Relaxed surfaces of SnSb2Bi2 (P3m1)

Miller indices refer to the conventional cell with roughly a = 4.4 Å, c = 27.7 Å. A slab's termination, or an adsorbate's site, needn't be the most stable one. Unless it was free, the lattice is the bulk crystal's, which may come from another functional.

A (0001) slab (6 Bi, 6 Sb and 3 Sn atoms), relaxed in r2SCAN+rVV10 with the first 9 atoms held:
15
Lattice="4.4255 0 0 -2.2127 3.8326 0 0 0 39.8259" pbc="T T F"
Sb 0 2.555 12.402
Bi 2.213 1.278 14.327
Sb 0 0 16.136
Sn 0 2.555 17.804
Sb 2.213 1.278 19.654
Bi 0 0 21.33
Bi 0 2.555 23.546
Bi 2.213 1.278 25.298
Sb 0 0 27.455
Bi 0 2.555 7.205
Sb 2.213 1.278 8.794
Sn 0 0 10.875
Sn 0 2.555 28.906
Sb 2.213 1.278 31.086
Bi 0 0 32.678

A (01-15) slab (24 Bi, 24 Sb and 12 Sn atoms), relaxed in r2SCAN+rVV10 with the first 30 atoms held:
60
Lattice="4.4255 0 0 -2.2127 33.7172 0 0 0 24.3155" pbc="T T F"
Bi 0 22.766 10.383
Sn 0 27.183 10.438
Sb 0 13.677 10.451
Sb 2.213 24.832 10.509
Sb 0 0.007 10.577
Bi 0 9.008 10.571
Bi 2.213 11.176 10.626
Sb 0 18.024 10.553
Sb 2.213 29.2 10.598
Bi 0 31.509 10.555
Sn 2.213 2.106 10.68
Sb 0 4.354 10.68
Sn 2.213 15.604 10.673
Bi 2.213 20.085 10.683
Bi 2.213 6.459 10.779
Bi 2.213 24.944 13.537
Sb 2.213 15.855 13.605
Sn 2.213 29.361 13.592
Sb 2.213 2.186 13.731
Bi 2.213 11.187 13.724
Sb 2.213 20.203 13.707
Sb 0 27.01 13.663
Bi 2.213 33.688 13.708
Sn 0 4.284 13.834
Sb 2.213 6.532 13.834
Bi 0 13.354 13.779
Sn 0 17.782 13.826
Bi 0 22.263 13.836
Sb 0 31.378 13.751
Bi 0 8.638 13.932
Sb 0.002 22.521 7.424
Sb 0 31.513 7.45
Bi 0.002 8.818 7.529
Bi 2.214 20.537 7.502
Sb 0 26.996 7.491
Sb 2.213 2.119 7.637
Bi 2.213 6.687 7.594
Sb 2.212 11.363 7.557
Sn 0 13.271 7.559
Bi 0 17.775 7.584
Sn 2.212 25.075 7.563
Bi 2.212 29.416 7.579
Sn 2.212 33.654 7.639
Bi 0 4.172 7.682
Sb 2.212 15.777 7.71
Bi 2.214 15.565 16.638
Sn 2.214 20.012 16.62
Sb 2.213 29.254 16.637
Bi 2.213 2.082 16.739
Sb 0 18.126 16.741
Bi 2.211 24.545 16.72
Bi 0 27.261 16.652
Sn 0 31.579 16.683
Sb 0 4.378 16.814
Sn 2.214 6.351 16.786
Bi 2.212 10.792 16.83
Sb -0.002 22.549 16.802
Sb 2.213 33.611 16.831
Bi 0 13.484 16.862
Sb -0.001 8.78 16.95
